Relaxed structures: amorphous SiO2/HfO2 with an oxide layer of 50% Li and 50% Zr

Each slab has the added oxide between SiO2 below and HfO2 above. Learned potentials melted, quenched and relaxed it. DFT then relaxed only its middle, for up to 12 steps.

A slab (Hf24Li4O106Si24Zr4), relaxed in r2SCAN:
162
Lattice="10.5 0 0 0 10.5 0 0 0 28" pbc="T T F"
O 0.8 4.905 5.212
O 2.121 7.28 5.196
O 3.674 9.359 5.501
O 4.831 1.484 5.605
O 0.813 2.128 5.557
O 10.127 7.461 5.567
O 3.021 3.514 5.673
Si 0.868 6.426 5.779
O 6.137 9.443 5.836
Si 1.425 3.586 5.96
O 0.05 10.174 5.97
Si 4.831 10.38 6.079
Si 3.241 7.932 6.168
O 5.405 4.219 6.346
Si 4.372 2.923 6.361
O 4.287 6.705 6.352
Si 9.913 8.779 6.52
O 6.742 6.724 6.588
Si 0.687 0.964 6.707
Si 6.857 8.357 6.832
O 8.355 8.876 6.75
Si 5.452 5.758 6.959
O 2.126 0.716 7.45
O 1.055 6.288 7.398
O 1.073 3.748 7.536
O 2.691 8.242 7.685
O 4.603 10.493 7.672
O 10.264 1.556 7.931
O 4.023 2.496 7.904
O 0.096 8.623 7.983
Si 3.498 0.993 8.302
Si 1.317 7.613 8.288
O 6.269 8.581 8.318
O 5.309 5.519 8.566
Si 0.381 2.865 8.69
O 9.816 3.962 9.273
O 6.937 0.426 9.44
O 6.104 2.99 9.468
Si 6.729 9.317 9.715
Si 5.967 4.598 9.753
O 1.626 7.311 9.835
O 3.309 0.829 9.893
O 1.214 2.244 9.911
O 7.492 5.09 10.07
Si 6.797 1.779 10.301
O 1.25 9.871 10.255
Si 9.096 4.927 10.362
O 8.041 8.646 10.352
Si 1.814 0.893 10.624
O 9.752 6.373 10.578
O 8.18 2.358 10.889
Si 1.781 8.511 10.923
O 5.589 9.177 10.866
O 4.973 4.789 11.017
Li 1.125 5.806 11.158
O 3.248 8.479 11.513
O 6.037 1.432 11.678
O 9.44 4.282 11.852
Zr 8.91 7.812 11.922
O 2.351 4.703 11.979
O 0.869 7.927 12.141
Si 4.585 9.149 12.102
O 1.588 1.058 12.164
Si 3.883 4.36 12.152
Si 8.453 3.09 12.326
O 3.888 2.735 12.403
Li 1.48 2.925 12.626
O 4.101 0.112 12.674
Si 4.895 1.535 12.778
O 7.455 6.769 12.805
O 9.248 9.475 12.901
O 7.221 3.787 13.176
O 9.126 2.049 13.299
O 5.051 8.374 13.437
O 4.545 4.978 13.543
Li 2.308 0.403 13.75
Si 1.11 7.775 13.797
Hf 6.572 5.534 13.968
O 10.263 6.878 14.002
Hf 9.834 0.388 14.147
O 5.431 1.678 14.292
O 2.463 7.031 14.307
O 1.099 9.31 14.384
O 0.967 1.882 14.493
Li 7.298 2.143 14.561
O 8.089 0.491 15.06
O 1.242 4.539 15.138
Zr 3.279 5.253 15.317
Zr 4.526 8.389 15.373
O 7.906 5.675 15.507
Si 0.83 2.979 15.65
O 5.234 6.293 15.593
Hf 9.911 5.737 15.659
O 3.341 10.373 15.698
O 3.63 3.36 15.967
Zr 4.536 1.445 16.148
O 9.782 3.469 16.079
O 10.242 0.13 16.292
O 6.104 8.926 16.301
O 0.069 7.759 16.518
O 6.406 3.642 16.628
Hf 1.36 9.46 16.594
O 2.95 8.081 16.692
Hf 8.321 0.339 17.026
O 6.336 0.955 17.101
O 1.49 2.454 17.051
O 2.996 5.513 17.314
Hf 6.53 5.537 17.465
O 9.903 5.546 17.609
O 8.512 1.948 18.125
O 4.3 1.966 18.088
Hf 2.993 3.573 18.081
O 7.8 7.019 18.057
Hf 9.796 3.586 18.202
O 5.162 6.843 18.228
Hf 6.38 2.641 18.315
Hf 6.33 8.535 18.297
Hf 10.076 7.44 18.448
Hf 3.141 7.362 18.525
O 1.108 9.362 18.538
O 8.151 9.558 18.613
O 4.984 4.312 18.726
O 7.898 4.338 18.723
O 4.56 9.294 18.814
O 1.157 4.077 18.87
O 1.296 6.772 18.981
O 2.926 3.068 20.384
O 6.423 3.07 20.385
O 9.925 3.065 20.387
O 2.925 8.316 20.399
O 6.423 8.318 20.4
O 9.924 8.314 20.398
O 2.926 0.343 20.587
O 6.428 0.343 20.589
O 9.926 0.337 20.592
O 2.925 5.595 20.584
O 6.43 5.595 20.589
O 9.927 5.593 20.585
Hf 1.176 4.48 20.869
Hf 4.676 4.483 20.869
Hf 8.178 4.48 20.873
Hf 1.177 9.728 20.883
Hf 4.676 9.73 20.883
Hf 8.175 9.728 20.885
Hf 2.927 1.819 21.969
Hf 6.426 1.818 21.97
Hf 9.927 1.814 21.971
Hf 2.926 7.061 21.979
Hf 6.428 7.064 21.98
Hf 9.928 7.061 21.979
O 1.179 3.109 22.34
O 4.672 3.111 22.34
O 8.172 3.107 22.342
O 1.177 0.67 22.401
O 4.676 0.671 22.4
O 8.176 0.669 22.405
O 1.175 5.915 22.4
O 4.676 5.916 22.399
O 8.181 5.914 22.403
O 1.176 8.356 22.355
O 4.675 8.356 22.355
O 8.171 8.355 22.356

A slab (Hf24Li4O106Si24Zr4), relaxed in r2SCAN:
162
Lattice="10.5 0 0 0 10.5 0 0 0 28" pbc="T T F"
O 8.537 1.519 5.09
O 7.627 9.33 5.126
O 7.318 6.586 5.192
O 9.685 7.836 5.322
O 0.241 3.421 5.433
O 8.149 4.062 5.365
O 1.026 5.926 5.596
Si 9.214 2.897 5.749
O 5.529 4.662 5.737
Si 7.677 0.293 5.821
Si 8.112 7.9 5.756
Si 7.079 5.138 5.926
O 2.837 4.144 5.984
Si 1.261 4.443 6.234
Si 0.442 7.311 6.175
O 6.146 0.677 6.254
O 1.574 8.473 6.441
Si 4.309 4.074 6.662
O 4.557 2.524 6.975
O 8.451 0.153 7.238
O 9.367 2.627 7.347
O 7.882 7.853 7.377
O 7.405 5.312 7.518
Si 5.653 1.527 7.573
O 10.353 6.924 7.625
O 3.285 7.091 7.738
Si 2.449 8.462 7.824
O 0.984 4.418 7.853
Si 8.473 1.536 8.107
O 4.376 4.827 8.097
O 7.002 2.208 8.177
O 3.362 9.729 8.172
Si 7.291 6.694 8.366
O 5.745 7.101 8.515
Si 4.351 6.326 8.673
O 5.109 0.783 8.916
Si 0.126 7.474 9.143
O 1.522 8.303 9.138
Si 0.319 4.524 9.345
Si 3.679 0.164 9.479
O 8.883 0.854 9.548
O 9.212 4.169 9.507
O 9.647 8.672 9.634
O 2.594 1.362 9.73
O 8.213 6.568 9.667
O 0.417 6.067 9.923
O 1.136 3.492 10.271
O 4.214 6.215 10.282
Si 8.21 5.098 10.406
Si 9.079 9.967 10.408
O 6.581 4.851 10.47
Li 5.875 10.277 10.719
O 4.026 9.9 10.825
Si 2.142 2.402 10.907
O 7.633 9.444 11.043
Si 5.517 5.87 11.23
O 3.443 3.135 11.539
O 6.284 7.235 11.639
O 10.066 10.337 11.62
O 8.784 5.169 11.883
Li 2.853 9.015 12.041
O 1.43 1.599 12.155
O 9.371 2.353 12.251
Si 7.276 8.353 12.276
Si 10.371 1.147 12.545
O 4.912 5.153 12.51
Si 3.671 4.157 12.81
O 8.609 7.683 12.886
O 2.323 5.034 12.978
O 6.46 9.239 13.332
Zr 8.871 3.933 13.386
O 1.925 9.437 13.615
O 7.032 3.385 13.762
O 0.393 6.57 13.846
Li 2.836 0.779 13.885
O 10.227 0.747 14.112
O 4.068 3.345 14.122
Si 1.295 5.241 14.223
Si 9.343 6.976 14.183
O 0.291 3.952 14.281
O 8.605 5.624 14.708
O 4.529 0.929 14.946
Zr 5.774 2.634 15.026
Zr 0.748 9.711 15.024
Zr 5.664 9.759 15.093
O 4.287 8.349 15.183
O 7.12 1.02 15.292
O 9.436 8.22 15.252
Li 0.806 2.488 15.389
O 1.889 0.842 15.578
O 2.143 5.423 15.58
O 7.109 3.196 16.68
O 6.937 9.353 16.682
Hf 8.323 1.283 16.833
O 9.688 2.858 16.843
O 4.548 3.004 16.844
Hf 3.238 1.322 16.948
O 2.009 3.032 16.923
O 4.597 6.284 16.971
O 7.321 6.468 16.96
Hf 3.498 8.105 16.966
O 1.629 9.118 16.995
O 9.571 10.122 16.957
O 9.806 6.328 17.055
O 4.406 10.022 17.12
Hf 8.442 4.752 17.196
Hf 8.545 8.089 17.21
Hf 3.085 4.819 17.272
O 2.274 6.732 17.859
O 7.027 1.139 18.34
O 1.798 1.053 18.448
Hf 0.602 2.842 18.432
Hf 5.826 2.962 18.479
Hf 5.928 6.42 18.476
Hf 5.904 9.861 18.502
Hf 0.455 10.054 18.464
Hf 0.541 6.251 18.58
O 7.065 4.666 18.715
O 1.696 4.556 18.789
O 7.151 8.192 18.84
O 4.538 1.299 18.927
O 4.506 4.617 18.943
O 9.696 4.562 18.9
O 4.54 8.165 18.858
O 9.974 8.182 18.875
O 9.776 1.206 18.966
O 0.424 2.908 20.613
O 5.672 2.913 20.592
O 0.423 6.413 20.615
O 5.67 6.417 20.594
O 0.424 9.915 20.614
O 5.67 9.924 20.59
O 3.143 2.915 20.796
O 8.397 2.91 20.8
O 3.14 6.417 20.792
O 8.398 6.413 20.802
O 3.141 9.916 20.794
O 8.397 9.912 20.798
Hf 4.26 1.166 21.075
Hf 9.515 1.161 21.095
Hf 4.259 4.666 21.075
Hf 9.512 4.661 21.097
Hf 4.258 8.168 21.073
Hf 9.513 8.164 21.097
Hf 1.679 2.912 22.194
Hf 6.92 2.911 22.181
Hf 1.679 6.414 22.195
Hf 6.92 6.414 22.181
Hf 1.679 9.914 22.195
Hf 6.92 9.915 22.179
O 5.627 4.668 22.549
O 5.628 8.173 22.544
O 0.384 1.165 22.572
O 2.828 1.163 22.612
O 5.628 1.17 22.551
O 8.07 1.16 22.613
O 0.382 4.663 22.571
O 2.826 4.665 22.61
O 8.066 4.661 22.612
O 0.383 8.165 22.572
O 2.828 8.164 22.611
O 8.067 8.164 22.614

A slab (Hf24Li4O106Si24Zr4), relaxed in r2SCAN:
162
Lattice="10.5 0 0 0 10.5 0 0 0 28" pbc="T T F"
O 0.289 7.352 5.253
O 8.168 8.371 5.252
O 7.539 0.433 5.411
O 5.524 9.154 5.383
O 8.546 5.795 5.461
O 2.95 8.216 5.458
O 7.878 3.098 5.787
Si 9.219 7.242 5.786
Si 7.068 9.426 5.853
O 3.415 0.221 6.114
Si 4.06 9.236 6.112
O 9.895 1.526 6.18
O 10.325 4.081 6.158
Si 1.636 7.568 6.179
Si 8.265 1.59 6.288
O 1.94 2.366 6.307
Si 8.732 4.411 6.28
Si 0.412 2.685 6.723
O 2.099 6.208 6.952
Si 2.875 1.327 7.157
O 9.375 7.399 7.403
O 1.203 8.597 7.369
O 7.112 9.356 7.485
O 4.313 8.902 7.664
O 4.19 2.051 7.803
O 8.316 4.594 7.824
O 7.849 1.303 7.867
O 9.588 9.929 8.117
Si 10.303 8.498 8.167
O 1.874 0.763 8.347
O 0.317 2.795 8.352
O 5.764 4.244 8.352
O 3.12 4.274 8.377
Si 2.657 5.803 8.427
Si 8.041 10.284 8.453
Si 4.426 3.384 8.706
Si 7.176 4.784 8.931
O 3.954 6.67 8.883
Si 4.224 8.244 9.097
O 7.12 6.392 9.207
Si 0.982 1.712 9.31
O 1.555 6.015 9.574
O 0.14 8.178 9.726
O 3.103 9.113 9.819
O 7.633 10.238 10.013
O 10.392 0.853 10.144
O 5.486 8.227 10.128
O 4.397 2.974 10.302
O 1.878 2.448 10.411
O 7.388 4.08 10.369
Si 6.62 7.139 10.536
Si 0.956 7.076 10.668
O 3.604 0.574 11.17
Si 3.288 2.138 11.161
O 7.769 7.981 11.303
Si 2.91 9.538 11.377
Si 7.748 9.591 11.504
Si 0.05 0.335 11.642
O 5.993 6.013 11.56
O 10.393 6.376 11.605
O 2.206 7.718 11.578
Si 6.92 4.608 11.851
O 1.394 9.989 11.913
Li 3.948 7.047 12.058
O 9.203 10.064 12.139
O 6.53 9.935 12.505
O 6.022 3.54 12.64
O 3.957 9.134 12.64
O 0.202 1.588 12.686
O 2.89 2.562 12.7
O 8.21 5.006 12.674
O 0.82 4.147 12.941
Si 1.357 2.71 13.284
Zr 9.972 5.548 13.401
Li 1.644 8.552 13.479
Si 5.19 9.95 13.472
O 4.96 0.957 13.996
O 0.504 7.236 14.047
O 8.174 1.736 14.192
Zr 6.356 2.632 14.371
Zr 9.867 0.969 14.698
O 1.302 2.173 14.798
O 5.296 9.044 14.822
Li 3.446 1.927 14.941
O 8.449 6.727 14.994
O 0.858 9.788 15.072
O 7.4 4.069 15.24
O 8.666 9.802 15.202
Li 6.703 7.62 15.27
Zr 9.86 8.099 15.337
O 10.258 4.704 15.418
O 4.761 3.351 15.576
Hf 8.351 5.12 16.524
O 3.08 8.566 16.605
O 9.783 1.261 16.704
O 6.399 6.217 16.713
O 3.226 0.683 16.757
O 6.446 0.866 16.82
Hf 4.89 9.725 16.758
O 3.037 5.614 16.898
O 10.29 6.693 16.875
O 6.752 8.791 16.868
Hf 5.036 4.689 17.02
Hf 1.001 4.921 17.012
Hf 1.59 9.856 16.988
O 10.084 9.218 17.223
Hf 8.206 10.176 17.227
O 6.91 3.849 17.728
O 1.581 3.127 17.836
O 9.707 4.027 17.816
Hf 3.101 7.205 18.293
Hf 3.101 1.879 18.41
Hf 6.372 2.108 18.425
Hf 10.213 2.225 18.374
O 4.547 3.232 18.37
Hf 6.605 7.401 18.409
O 4.786 8.494 18.389
Hf 10.041 7.676 18.583
O 1.502 8.506 18.582
O 8.331 6.204 18.723
O 1.294 0.749 18.765
O 8.298 1.142 18.803
O 8.251 8.782 18.802
O 4.799 0.713 18.888
O 1.268 5.963 18.854
O 4.852 5.998 18.858
O 3.061 1.928 20.522
O 6.558 1.925 20.521
O 10.061 1.923 20.521
O 3.054 7.176 20.517
O 6.56 7.174 20.518
O 10.063 7.173 20.518
O 3.059 4.65 20.712
O 6.561 4.648 20.712
O 10.06 4.645 20.708
O 3.061 9.902 20.713
O 6.56 9.898 20.71
O 10.06 9.898 20.709
Hf 1.311 0.518 21.004
Hf 4.811 0.519 21.005
Hf 8.311 0.516 21.003
Hf 1.309 5.768 21
Hf 4.81 5.766 21
Hf 8.312 5.765 21.001
Hf 3.059 3.183 22.105
Hf 6.56 3.18 22.104
Hf 10.06 3.181 22.103
Hf 3.058 8.43 22.101
Hf 6.559 8.431 22.1
Hf 10.06 8.43 22.101
O 1.31 1.89 22.476
O 4.811 1.891 22.477
O 8.31 1.889 22.472
O 1.308 4.332 22.53
O 4.809 4.332 22.53
O 8.312 4.331 22.531
O 1.31 7.139 22.474
O 4.806 7.141 22.468
O 8.312 7.139 22.471
O 1.309 9.581 22.53
O 4.81 9.581 22.53
O 8.309 9.58 22.529

A slab (Hf24Li4O106Si24Zr4), relaxed in r2SCAN:
162
Lattice="10.5 0 0 0 10.5 0 0 0 28" pbc="T T F"
O 8.62 4.161 5.011
O 5.714 4.137 5.204
O 0.747 5.16 5.169
O 2.702 7.331 5.297
O 5.277 7.773 5.483
O 3.892 2.138 5.631
O 7.341 6.293 5.62
Si 7.195 4.681 5.681
Si 10.064 4.243 5.831
O 3.81 9.864 5.808
O 3.202 4.806 5.919
Si 2.022 5.938 5.886
Si 4.367 3.67 6.054
Si 3.845 8.242 6.051
O 0.061 2.708 6.18
Si 6.628 7.547 6.337
O 7.486 8.92 6.269
O 9.301 0.423 6.449
Si 3.911 0.792 6.589
Si 8.727 9.537 7.1
O 7.202 4.192 7.219
O 9.757 8.275 7.183
Si 9.943 1.676 7.304
O 9.688 4.899 7.282
O 1.394 6.51 7.269
O 2.667 0.768 7.6
O 5.21 1.019 7.585
O 4.679 3.568 7.643
O 3.847 7.892 7.655
O 6.277 7.185 7.904
Si 0.535 7.675 7.989
Si 8.517 4.153 8.139
O 1.433 8.998 8.233
O 8.979 2.593 8.256
O 0.371 0.977 8.435
Si 1.675 0.043 8.637
Si 5.148 2.332 8.572
O 8.257 10.079 8.551
Si 4.896 7.31 8.762
O 6.459 2.808 9.393
O 8.318 5.033 9.454
O 0.268 7.091 9.479
O 5.017 8.677 9.603
O 4.12 1.844 9.715
O 4.47 6.073 9.674
O 2.213 0.132 10.198
Si 8.115 10.057 10.21
Si 3.538 0.866 10.847
O 7.642 0.999 10.753
O 9.437 9.473 10.827
Si 7.054 2.49 10.882
Si 8.727 5.01 11.032
Si 0.68 6.534 10.965
O 10.357 5.133 11.13
O 2.301 6.377 11.117
Si 3.892 6.161 11.213
Si 5.311 8.855 11.155
O 6.969 9.059 11.187
O 8.163 3.521 11.436
O 4.517 10.241 11.522
Li 0.678 9.748 11.589
O 8.057 6.232 11.845
O 5.804 2.559 11.916
O 4.213 4.715 11.88
O 4.715 7.477 11.859
O 3.231 2.002 11.994
O 0.2 7.584 12.097
Si 4.402 3.19 12.415
Zr 8.818 8.138 12.55
O 1.234 0.073 13.187
O 9.155 10.021 13.51
O 1.422 3.567 13.641
Li 7.216 5.941 13.774
O 4.214 3.025 13.979
Zr 2.174 1.776 14.077
O 8.414 7.419 14.294
Si 0.071 10.3 14.312
Li 8.179 0.69 14.612
O 9.164 3.838 14.611
O 6.074 4.694 14.821
Li 5.115 1.492 14.925
O 3.426 0.628 15.153
O 0.124 1.208 15.164
Hf 0.529 4.112 15.33
O 0.204 9.024 15.287
O 6.886 1.662 15.417
O 3.72 6.321 15.471
Zr 7.566 3.635 15.637
O 0.225 6.012 15.568
Hf 4.139 4.341 15.694
O 2.499 2.883 15.859
Zr 9.659 7.534 16.069
O 4.901 2.508 16.889
Si 3.148 6.706 16.966
O 7.806 7.804 17.018
Hf 3.26 1.162 17.083
O 0.381 3.272 17.147
O 8.008 5.058 17.125
O 2.4 5.203 17.151
O 8.421 0.022 17.325
O 8.364 2.527 17.277
O 4.972 10.452 17.338
O 5.145 4.909 17.353
O 2.149 7.886 17.424
O 1.393 0.322 17.484
Hf 6.664 1.203 17.53
Hf 10.08 1.334 17.674
O 4.556 7.347 17.75
Hf 6.524 6.389 17.812
O 10.104 8.087 18.09
O 2.982 2.553 18.661
Hf 8.367 9.005 18.731
Hf 1.296 9.191 18.711
Hf 1.446 4.051 18.786
Hf 4.753 3.642 18.872
Hf 8.54 3.883 18.859
Hf 4.992 9.086 18.858
O 6.527 2.583 18.974
O 6.654 7.847 19.208
O 3.18 9.982 19.249
O 6.661 10.352 19.236
O 10.059 2.467 19.274
O 10.182 5.088 19.273
O 10.099 10.3 19.289
O 3.208 5.009 19.425
O 6.752 5.126 19.361
O 4.907 3.896 20.949
O 1.408 3.89 20.951
O 8.415 3.89 20.951
O 1.411 9.139 20.959
O 4.91 9.144 20.957
O 8.419 9.139 20.96
O 4.909 1.169 21.149
O 4.911 6.422 21.144
O 8.412 6.419 21.149
O 1.407 1.167 21.154
O 8.411 1.166 21.153
O 1.41 6.418 21.152
Hf 3.157 0.056 21.441
Hf 6.659 0.057 21.441
Hf 10.161 0.054 21.445
Hf 3.16 5.307 21.433
Hf 6.66 5.309 21.432
Hf 10.161 5.305 21.437
Hf 1.408 2.645 22.539
Hf 4.908 2.645 22.533
Hf 8.409 2.643 22.537
Hf 1.411 7.891 22.543
Hf 4.912 7.892 22.539
Hf 8.414 7.889 22.542
O 3.157 3.94 22.908
O 6.657 3.939 22.903
O 10.158 3.939 22.913
O 3.159 9.188 22.915
O 6.662 9.188 22.913
O 10.164 9.186 22.922
O 3.159 1.499 22.964
O 6.657 1.499 22.961
O 10.157 1.497 22.967
O 3.164 6.745 22.961
O 6.661 6.746 22.96
O 10.16 6.744 22.965

A slab (Hf24Li4O106Si24Zr4), relaxed in r2SCAN:
162
Lattice="10.5 0 0 0 10.5 0 0 0 28" pbc="T T F"
O 6.755 5.609 5.137
O 3.919 6.022 5.127
O 9.316 6.219 5.144
O 10.026 8.776 5.143
O 8.464 3.611 5.311
O 1.366 6.71 5.31
O 8.96 0.891 5.526
Si 8.218 5.173 5.71
Si 10.4 7.28 5.711
O 2.693 2.35 5.824
Si 5.292 5.45 5.811
O 5.055 3.831 5.878
O 0.951 0.298 5.991
Si 9.948 10.167 5.994
Si 8.991 2.382 6.23
Si 2.692 6.386 6.161
O 4.995 1.237 6.518
Si 4.161 2.634 6.496
O 0.071 2.704 6.503
Si 1.38 1.749 6.589
O 3.12 7.67 7.055
O 5.299 9.043 7.13
O 5.401 6.365 7.177
O 2.547 5.173 7.254
O 8.339 5.241 7.329
O 10.437 7.407 7.342
O 9.418 9.768 7.492
Si 5.199 0.071 7.644
O 8.08 2.36 7.584
Si 4.609 7.704 7.713
O 3.86 3.095 8.018
O 1.715 1.569 8.153
Si 9.597 8.398 8.342
O 6.625 0.3 8.352
O 3.906 0.121 8.623
Si 3.162 4.442 8.582
O 8.208 7.57 8.611
Li 10.49 3.997 8.807
Si 8.342 5.941 8.77
Si 7.59 1.492 8.882
Si 2.499 0.64 9.289
O 4.511 7.756 9.314
O 1.806 4.12 9.439
O 4.166 5.226 9.543
O 7.076 5.406 9.561
O 9.731 5.621 9.572
O 6.835 2.622 9.746
O 8.818 0.905 9.804
O 10.171 8.166 9.91
O 1.666 10.02 9.953
O 10.456 2.788 10.411
Si 4.297 6.608 10.44
O 2.663 1.869 10.485
Si 1.552 3.077 10.684
Si 9.813 6.806 10.772
Si 9.462 1.653 11.138
Si 6.977 5.777 11.146
Si 6.759 2.802 11.37
O 5.632 6.614 11.368
O 3.044 6.675 11.414
O 8.299 6.712 11.419
Li 1.333 10.163 11.738
O 5.438 2.041 11.803
O 8.163 2.193 11.928
O 6.844 4.351 11.867
O 0.307 6.31 11.937
O 1.883 3.644 12.129
O 10.428 0.955 12.203
Zr 3.703 2.328 12.729
Zr 2.777 5.538 13.07
O 4.13 4.177 13.194
O 2.1 0.779 13.286
Si 10.282 6.008 13.515
O 9.239 4.802 13.626
Si 0.491 1.206 13.923
O 9.638 7.388 13.977
O 1.138 5.648 14.334
O 4.399 1.662 14.392
O 9.617 2.201 14.357
O 3.745 6.634 14.393
O 10.352 10.35 14.572
O 7.681 9.327 15.002
O 1.434 1.982 15.179
Hf 8.549 3.808 15.21
O 3.589 9.118 15.208
Zr 3.104 0.532 15.285
Hf 8.576 0.551 15.363
O 7.291 2.179 15.381
O 7.393 5.831 15.46
Hf 8.373 7.571 15.459
Si 3.601 7.581 15.649
O 2.285 7.315 16.614
O 9.993 4.063 16.747
O 9.943 7.177 16.808
O 4.782 7.282 16.786
O 4.626 0.819 16.903
O 9.844 0.995 16.916
O 2.117 4.073 16.995
O 2.045 0.447 17.098
O 4.999 4.037 17.104
O 7.452 3.962 17.065
Zr 1.054 2.281 17.213
Hf 1.066 5.765 17.207
O 7.376 0.317 17.305
Hf 6.2 2.188 17.319
Hf 6.299 5.724 17.33
Li 6.16 9.298 17.349
O 7.399 7.758 17.4
Li 1.01 9.356 17.578
Hf 3.592 4.034 18.543
Hf 3.546 0.427 18.59
Hf 8.861 0.668 18.607
Hf 8.846 3.987 18.585
Hf 8.954 7.384 18.586
Hf 3.639 7.598 18.619
O 2.487 2.283 18.731
O 2.452 5.856 18.719
O 7.732 5.697 18.815
O 2.442 9.144 18.791
O 7.664 2.318 18.852
O 10.304 5.722 18.937
O 9.798 9.276 18.9
O 5 2.25 19.045
O 10.247 2.344 19.001
O 5.021 5.832 19.023
O 4.993 9.26 18.994
O 3.835 0.522 20.689
O 9.085 0.528 20.687
O 3.839 4.023 20.69
O 9.088 4.029 20.689
O 3.841 7.528 20.692
O 9.092 7.521 20.69
O 1.11 0.522 20.883
O 6.36 0.524 20.886
O 1.114 4.023 20.885
O 6.364 4.024 20.884
O 1.119 7.522 20.884
O 6.366 7.521 20.885
Hf 5.245 2.274 21.173
Hf 10.496 2.273 21.171
Hf 5.249 5.773 21.174
Hf 10.498 5.774 21.174
Hf 5.247 9.272 21.174
Hf 10.499 9.271 21.17
Hf 2.581 0.521 22.272
Hf 7.83 0.523 22.271
Hf 2.581 4.021 22.274
Hf 7.833 4.023 22.273
Hf 2.585 7.522 22.275
Hf 7.835 7.522 22.274
O 3.873 2.272 22.642
O 9.123 2.276 22.639
O 3.876 5.77 22.643
O 9.127 5.773 22.645
O 3.876 9.274 22.647
O 9.125 9.275 22.638
O 1.432 2.271 22.7
O 6.683 2.275 22.701
O 1.435 5.773 22.703
O 6.686 5.772 22.703
O 1.434 9.271 22.699
O 6.685 9.271 22.7

A slab (Hf24Li4O106Si24Zr4), relaxed in r2SCAN:
162
Lattice="10.5 0 0 0 10.5 0 0 0 28" pbc="T T F"
O 10.116 6.56 5.237
O 10.09 9.16 5.168
O 9.346 1.275 5.252
O 9.196 4.045 5.384
O 2.081 8.043 5.477
Si 0.441 7.893 5.749
O 7.469 5.895 5.918
Si 9.2 10.285 5.944
Si 9.087 5.543 6.029
O 7.614 9.796 6.04
O 4.703 9.292 6.068
O 5.853 1.203 6.234
Si 9.341 2.633 6.173
O 4.55 5.86 6.224
Si 3.198 8.731 6.55
Si 6.062 10.117 6.579
O 5.995 3.833 6.695
Si 6.083 5.442 6.691
O 0.166 2.857 7.075
O 2.293 9.936 7.144
Si 6.465 2.39 7.177
O 8.076 2.392 7.152
O 10.027 10.475 7.349
Si 3.392 6.002 7.426
O 0.282 7.858 7.391
O 1.754 5.787 7.492
O 9.614 5.577 7.605
O 3.493 7.612 7.702
Si 1.002 10.329 8.043
O 6.267 6.156 8.134
Si 0.398 6.431 8.201
O 6.15 9.936 8.196
O 3.85 4.76 8.395
O 1.461 1.271 8.625
Si 0.568 2.601 8.617
O 6.029 2.026 8.695
O 1.675 3.656 9.136
Si 5.995 0.516 9.358
O 9.812 3.246 9.492
O 0.98 9.553 9.513
Si 6.942 6.364 9.574
O 7.454 7.914 9.624
Si 3.087 4.11 9.707
O 0.164 6.046 9.728
O 8.083 5.247 9.789
O 4.583 0.359 10.088
Si 9.601 4.776 10.082
O 3.858 2.836 10.319
O 7.14 0.036 10.464
O 5.848 6.179 10.757
O 2.856 5.132 10.932
Si 7.349 8.921 10.902
Si 3.774 1.39 11.037
Si 1.075 10.201 11.038
O 2.29 0.815 11.206
O 10.158 0.473 11.316
O 9.803 4.763 11.663
O 5.985 8.602 11.747
O 8.56 8.528 11.858
Li 6.811 1.468 12.017
Si 5.444 7.099 12.048
O 3.833 7.204 12.14
O 1.311 9.133 12.214
O 4.634 1.532 12.439
Si 2.896 5.892 12.364
O 1.375 6.462 12.676
Si 9.618 0.935 12.8
O 8.387 1.954 12.765
Si 0.103 5.427 12.892
O 1.01 4.17 13.36
O 6.09 6.432 13.383
O 0.527 1.513 13.472
O 3.636 5.036 13.546
O 9.449 6.098 13.797
Zr 8.65 8.165 13.837
O 9.184 10.206 13.777
Li 8.181 3.211 14.075
Zr 1.616 8.882 14.179
Si 0.863 2.869 14.277
Zr 3.934 1.458 14.37
O 2.908 10.432 14.388
Hf 5.163 5.318 14.779
O 2.426 2.709 14.871
O 6.405 3.741 14.884
O 2.952 7.735 14.95
O 7.09 8.582 14.911
O 10.338 8.278 14.995
O 10.038 3.205 15.14
Li 8.299 0.139 15.371
Li 9.038 5.371 15.477
O 4.727 1.65 16.237
O 5.212 6.641 16.35
O 8.212 1.691 16.603
O 8.447 6.884 16.638
O 4.583 4.2 16.679
O 1.459 9.441 16.674
O 8.3 4.222 16.849
O 4.849 9.256 16.82
O 1.21 1.678 16.876
Hf 6.569 2.957 16.88
O 1.284 4.175 16.924
O 1.294 6.934 16.899
Hf 3.066 8.093 16.932
Hf 6.673 8.158 16.884
O 8.421 9.48 16.895
Hf 2.908 2.902 17.115
Hf 10.137 8.102 17.105
Hf 10.017 2.867 17.175
Hf 4.792 0.15 18.294
Hf 1.317 0.224 18.292
Zr 8.214 0.343 18.331
O 6.384 1.43 18.31
Hf 4.894 5.507 18.274
Hf 8.323 5.59 18.343
O 3.154 1.388 18.433
Hf 1.336 5.557 18.351
O 3.246 6.639 18.364
O 6.585 6.699 18.467
O 9.962 1.371 18.579
O 6.491 4.093 18.65
O 10.035 6.656 18.613
O 10.215 9.349 18.75
O 3.044 9.364 18.745
O 6.573 9.389 18.733
O 3.083 4.118 18.78
O 10.033 4.14 18.794
O 1.316 0.01 20.428
O 4.827 0.005 20.432
O 8.327 0.009 20.429
O 1.311 5.258 20.425
O 4.827 5.255 20.427
O 8.315 5.26 20.428
O 1.316 2.734 20.618
O 4.819 2.728 20.616
O 8.317 2.733 20.62
O 1.321 7.984 20.614
O 4.824 7.981 20.62
O 8.322 7.983 20.625
Hf 3.068 3.848 20.906
Hf 6.568 3.852 20.911
Hf 10.065 3.852 20.909
Hf 3.072 9.1 20.911
Hf 6.575 9.1 20.914
Hf 10.072 9.104 20.912
Hf 1.317 1.267 22.01
Hf 4.82 1.267 22.011
Hf 8.319 1.267 22.011
Hf 1.318 6.518 22.005
Hf 4.821 6.514 22.008
Hf 8.321 6.514 22.012
O 3.068 2.416 22.436
O 6.565 2.418 22.44
O 10.067 2.418 22.438
O 3.069 5.225 22.37
O 6.57 5.225 22.384
O 10.066 5.226 22.38
O 3.069 7.665 22.436
O 6.569 7.666 22.442
O 10.075 7.667 22.438
O 3.069 10.475 22.378
O 6.576 10.476 22.383
O 10.072 10.476 22.385
